Relaxed crystal structures

Li2HgGeO4 (I-42m), relaxed in r2SCANh:
{"group": "I-42m", "cell": {"a": 4.788, "c": 8.124}, "sites": [["Li", "4d", 0, 0.5, 0.25], ["Hg", "2a", 0, 0, 0], ["Ge", "2b", 0, 0, 0.5], ["O", "8i", 0.2072, 0.2072, 0.3699]]}

Li5TlO4 (I-42m), relaxed in r2SCANh:
{"group": "I-42m", "cell": {"a": 4.585, "c": 9.87}, "sites": [["Li", "4d", 0, 0.5, 0.25], ["Li", "2a", 0, 0, 0], ["Li", "4e", 0, 0, 0.2359], ["Tl", "2b", 0, 0, 0.5], ["O", "8i", 0.2511, 0.2511, 0.3565]]}

Li3TlO2 (P-3m1), relaxed in r2SCANh:
{"group": "P-3m1", "cell": {"a": 3.312, "c": 14.854}, "sites": [["O", "2d", "1/3", "2/3", 0.0874], ["O", "2c", 0, 0, 0.2608], ["Li", "2d", "1/3", "2/3", 0.9561], ["Li", "2d", "1/3", "2/3", 0.2203], ["Li", "2c", 0, 0, 0.1299], ["Tl", "2d", "1/3", "2/3", 0.6291]]}

Li5TlO3 (P3m1), relaxed in r2SCANh:
{"group": "P3m1", "cell": {"a": 3.248, "c": 10.878}, "sites": [["O", "1a", 0, 0, 0], ["O", "1b", "1/3", "2/3", 0.242], ["O", "1c", "2/3", "1/3", 0.4808], ["Li", "1c", "2/3", "1/3", 0.9377], ["Li", "1b", "1/3", "2/3", 0.0572], ["Li", "1a", 0, 0, 0.1784], ["Li", "1c", "2/3", "1/3", 0.2972], ["Li", "1b", "1/3", "2/3", 0.4219], ["Tl", "1a", 0, 0, 0.6304]]}

Li5TlO3 (R3m), relaxed in r2SCANh:
{"group": "R3m", "cell": {"a": 3.25, "c": 32.044}, "sites": [["O", "3a", 0, 0, 0], ["O", "3a", 0, 0, 0.7488], ["O", "3a", 0, 0, 0.4966], ["Li", "3a", 0, 0, 0.312], ["Li", "3a", 0, 0, 0.6858], ["Li", "3a", 0, 0, 0.0604], ["Li", "3a", 0, 0, 0.434], ["Li", "3a", 0, 0, 0.8097], ["Tl", "3a", 0, 0, 0.2138]]}

Li4MoO5 (I4), relaxed in r2SCANh:
{"group": "I4", "cell": {"a": 6.446, "c": 4.23}, "sites": [["Mo", "2a", 0, 0, 0.07], ["O", "2a", 0, 0, 0.4956], ["O", "8c", 0.088, 0.2732, 0.0013], ["Li", "8c", 0.401, 0.1871, 1.0229]]}

Li4TeO5 (I4/m), relaxed in r2SCANh:
{"group": "I4/m", "cell": {"a": 6.751, "c": 3.981}, "sites": [["Te", "2a", 0, 0, 0], ["O", "2b", 0, 0, 0.5], ["O", "8h", 0.0815, 0.2677, 0], ["Li", "8h", 0.3864, 0.1868, 0]]}

Li6GeO (R-3m), relaxed in r2SCAN:
{"group": "R-3m", "cell": {"a": 7.339, "c": 7.181}, "sites": [["Ge", "3a", 0, 0, 0], ["O", "3b", 0, 0, 0.5], ["Li", "18h", 0.1135, 0.8865, 0.6669]]}

Li3TlO2 (P4/nmm), relaxed in r2SCANh:
{"group": "P4/nmm", "origin": 2, "cell": {"a": 3.252, "c": 12.994}, "sites": [["Li", "2a", 0.75, 0.25, 0], ["O", "2c", 0.25, 0.25, 0.0875], ["Li", "4f", 0.75, 0.25, 0.1747], ["O", "2c", 0.25, 0.25, 0.7434], ["Tl", "2c", 0.25, 0.25, 0.369]]}

Li3TlO2 (P21/m), relaxed in r2SCANh:
{"group": "P2_1/m", "cell": {"a": 3.333, "b": 3.261, "c": 13.387, "beta": 97.45}, "sites": [["Li", "2e", 0.7479, 0.25, -0.0049], ["Li", "2e", 0.8325, 0.25, 0.1644], ["Li", "2e", 0.654, 0.25, 0.822], ["O", "2e", 0.2946, 0.25, 0.0858], ["O", "2e", 0.1177, 0.25, 0.7516], ["Tl", "2e", 0.11, 0.25, 0.3728]]}

Li3TlO2 (R-3m), relaxed in r2SCANh:
{"group": "R-3m", "cell": {"a": 3.312, "c": 44.269}, "sites": [["O", "6c", 0, 0, 0.3627], ["O", "6c", 0, 0, 0.0875], ["Li", "6c", 0, 0, 0.3186], ["Li", "6c", 0, 0, 0.4073], ["Li", "6c", 0, 0, 0.0436], ["Tl", "6c", 0, 0, 0.2089]]}

Li3TlO2 (C2), relaxed in r2SCANh:
{"group": "C2", "cell": {"a": 4.651, "b": 4.651, "c": 13.275, "beta": 94.55}, "sites": [["Li", "2a", 0, 0, 0], ["Li", "2a", 0, 0.5004, 0], ["Li", "4c", 0.036, 0.0023, 0.1674], ["Li", "4c", 0.0416, 0.4986, 0.1759], ["O", "4c", 0.7694, 0.2503, 0.0859], ["O", "4c", 0.3087, 0.2483, 0.2497], ["Tl", "4c", 0.1837, 0.9034, 0.3727]]}

Li3TlO2 (C2/m), relaxed in r2SCANh:
{"group": "C2/m", "cell": {"a": 27.772, "b": 3.257, "c": 3.329, "beta": 96.92}, "sites": [["Li", "4i", 0.2477, 0, 0.7481], ["Li", "4i", 0.3292, 0, 0.8263], ["Li", "4i", 0.1644, 0, 0.6608], ["O", "4i", 0.2913, 0, 0.2914], ["O", "4i", 0.1304, 0, 0.127], ["Tl", "4i", 0.4296, 0, 0.0978]]}
